Relaxed point defects in WMoLa2N6 (Pc)

Each is one defect in a periodic cell, named by the atoms that it adds and removes. Nearby atoms may have rearranged, and its site needn't be the most stable one. Unless it was free, the lattice is the bulk crystal's, which may come from another functional.

One N vacancy (La16Mo8N47W8, net moment 1 μB), relaxed in r2SCAN:
79
Lattice="0 11.3658 0 -8.0373 -17.0487 -5.7039 -0.0377 0 11.3934" pbc="T T T"
N -7.7 -11.485 -4.268
N -7.832 -5.812 -4.256
N -5.914 -9.607 -3.008
N -6.009 -3.978 -3.011
La -6.155 -7.138 -2.772
Mo -4.185 -4.391 -2.782
La -6.051 -12.796 -2.745
Mo -4.108 1.449 -2.663
N -3.75 -2.812 -1.749
N -4.203 -5.758 -1.621
N -4.194 0.026 -1.482
N -7.696 -11.238 -1.424
N -7.862 -5.582 -1.392
N -3.7 2.782 -1.405
N -1.939 -1.124 -0.166
N -5.96 -7.374 -0.118
N -5.958 -1.744 -0.09
N -1.926 4.584 -0.098
La -2.145 -4.24 0.037
La -6.117 -9.939 0.073
Mo -4.142 -7.123 0.147
La -6.13 -4.299 0.111
Mo -4.152 -1.401 0.133
La -2.122 1.424 0.106
W -0.096 4.246 0.133
W -0.116 9.951 0.111
N -4.164 -5.577 1.217
N -0.204 2.721 1.209
N -0.156 8.386 1.164
N -4.175 0.017 1.344
N -7.748 -11.487 1.426
N -7.781 -5.811 1.424
N -3.666 -2.766 1.355
N -3.804 2.96 1.471
N -5.969 -3.941 2.709
N -5.962 -9.674 2.754
N -1.978 1.151 2.767
N -1.915 6.78 2.769
La -6.153 -12.769 2.93
La -6.139 -7.079 2.889
La -2.117 -1.435 2.917
Mo -4.139 1.462 2.851
La -2.111 4.247 2.927
W -0.099 7.071 2.937
Mo -4.155 -4.259 2.974
W -0.122 1.43 2.981
N -4.196 -5.776 4.04
N -0.14 2.977 4.046
N -0.124 8.655 4.007
N -4.213 -0.066 4.188
N -7.778 -11.237 4.265
N -7.774 -5.563 4.254
N -3.746 -2.97 4.311
N -3.774 2.765 4.385
N -1.916 4.589 5.548
N -5.956 -1.82 5.648
Mo -4.174 -1.234 5.594
N -5.967 -7.306 5.686
Mo -4.129 -7.241 5.679
La -2.058 -4.293 5.731
N -2.013 -1.299 5.733
La -6.172 -9.933 5.775
La -6.125 -4.336 5.781
La -2.135 1.436 5.824
W -0.106 4.264 5.805
W -0.136 9.934 5.806
N -4.069 -5.251 6.849
N -0.173 2.709 6.885
N -0.061 8.362 6.872
N -4.166 -0.08 7.067
N -3.692 3.052 7.163
N -1.954 6.928 8.433
N -1.963 1.137 8.462
La -2.118 4.282 8.639
W -0.111 7.129 8.647
La -2.075 -1.382 8.665
W -0.129 1.439 8.665
N -0.159 2.983 9.74
N -0.064 8.679 9.738
